Relaxed structures: P63/mmc VP(10-10) on Fm-3m TaN(100)

1 cell of VP(10-10) on 2 of TaN(100), with [1-210] along [011]; the film is strained by +0.2% and −1.1% in the plane and +0.3% along its normal. The learned potential PET-MAD placed the film on the substrate, for up to three pairs of terminations. DFT then relaxed up to 6 Å on each side of the interface, with the rest of the substrate held and the rest of the film rigid, and the same atoms of each slab alone.

The interface (12 N, 10 P, 12 Ta and 10 V atoms), relaxed in r2SCAN+rVV10:
44
Lattice="3.1032 0 0 0 6.2063 0 0 0 40.32" pbc="T T F"
N 2.826 3.003 7.085
N 2.826 6.106 7.085
Ta 1.272 1.448 7.446
Ta 1.272 4.551 7.446
Ta 2.865 3.025 9.372
Ta 2.865 6.128 9.372
N 1.314 1.476 9.623
N 1.314 4.58 9.623
N 2.802 3.011 11.626
N 2.802 6.114 11.626
Ta 1.259 1.462 11.838
Ta 1.259 4.565 11.838
Ta 2.896 0.022 13.838
Ta 2.91 3.028 13.829
N 1.349 4.638 14.02
N 1.355 1.524 14.139
N 2.889 3.07 16.088
N 2.893 6.175 16.09
Ta 1.335 4.63 16.222
Ta 1.33 1.535 16.437
N 1.337 4.721 18.23
Ta 2.887 2.97 18.338
N 1.339 1.261 18.57
Ta 2.89 6.027 19.215
P 2.886 3.924 20.624
V 1.335 2.299 21.326
V 1.335 5.368 21.574
P 2.886 0.762 22.237
P 1.333 3.774 23.238
V 2.885 2.254 24.114
V 2.884 5.377 24.088
P 1.333 0.713 25.019
P 2.883 3.818 25.912
V 1.332 2.267 26.827
V 1.331 5.37 26.828
P 2.883 0.715 27.743
P 1.331 3.818 28.624
V 2.882 2.289 29.535
V 2.881 5.346 29.535
P 1.332 0.714 30.376
P 2.881 3.818 31.449
V 1.328 2.159 32.138
V 1.327 5.475 32.139
P 2.88 0.714 33.218

The strained slab of P63/mmc VP(10-10) alone (10 P and 10 V atoms), relaxed in r2SCAN+rVV10:
20
Lattice="3.1032 0 0 0 6.2063 0 0 0 25.92" pbc="T T F"
P 2.868 3.867 6.584
V 1.316 2.386 7.61
V 1.317 5.349 7.61
P 2.868 0.764 8.366
P 1.317 3.867 9.352
V 2.869 2.297 10.24
V 2.869 5.437 10.24
P 1.317 0.764 11.152
P 2.869 3.867 12.045
V 1.318 2.316 12.96
V 1.317 5.418 12.961
P 2.869 0.764 13.876
P 1.317 3.867 14.757
V 2.868 2.337 15.668
V 2.867 5.394 15.669
P 1.318 0.763 16.51
P 2.867 3.867 17.582
V 1.314 2.208 18.271
V 1.313 5.523 18.273
P 2.866 0.763 19.351
